Relaxed crystal structures

RbCoO2 (Pna21), relaxed in HSE06:
{"group": "Pna2_1", "cell": {"a": 5.666, "b": 8.301, "c": 5.677}, "sites": [["Rb", "4a", 0.465, 0.1228, 0.486], ["Co", "4a", 0.0299, 0.1251, 0.0023], ["O", "4a", 0.9854, 0.0494, 0.3147], ["O", "4a", 0.3459, 0.1989, 0.9781]]}

Cs2Co2O5 (Cm), relaxed in r2SCAN+U:
{"group": "Cm", "cell": {"a": 9.515, "b": 5.833, "c": 7.894, "beta": 112.13}, "sites": [["Cs", "2a", 0.577, 0, 0.349], ["Cs", "2a", 0.3477, 0, 0.759], ["Co", "2a", 0.168, 0, 0.1334], ["Co", "2a", 0.7853, 0, 0.9768], ["O", "2a", 0.1837, 0, 0.3569], ["O", "2a", 0.6617, 0, 0.7531], ["O", "2a", -0.026, 0, -0.0229], ["O", "4b", 0.2618, 0.2489, 0.0942]]}

RbCoO2 (Ima2), relaxed in r2SCAN+U:
{"group": "Ima2", "cell": {"a": 5.961, "b": 7.691, "c": 5.814}, "sites": [["Rb", "4b", 0.25, 0.6391, 0.06], ["Co", "4b", 0.25, 0.1297, 0.033], ["O", "4a", 0, 0, 0.9595], ["O", "4b", 0.25, 0.1781, 0.3428]]}

RbCoO2 (P212121), relaxed in r2SCAN+U:
{"group": "P2_12_12_1", "cell": {"a": 5.685, "b": 5.699, "c": 8.068}, "sites": [["Rb", "4a", 0.0143, 0.2, 0.1265], ["Co", "4a", 0.0146, 0.2374, 0.6259], ["O", "4a", 0.0898, 0.0337, 0.7863], ["O", "4a", 0.1921, 0.6606, 0.0331]]}
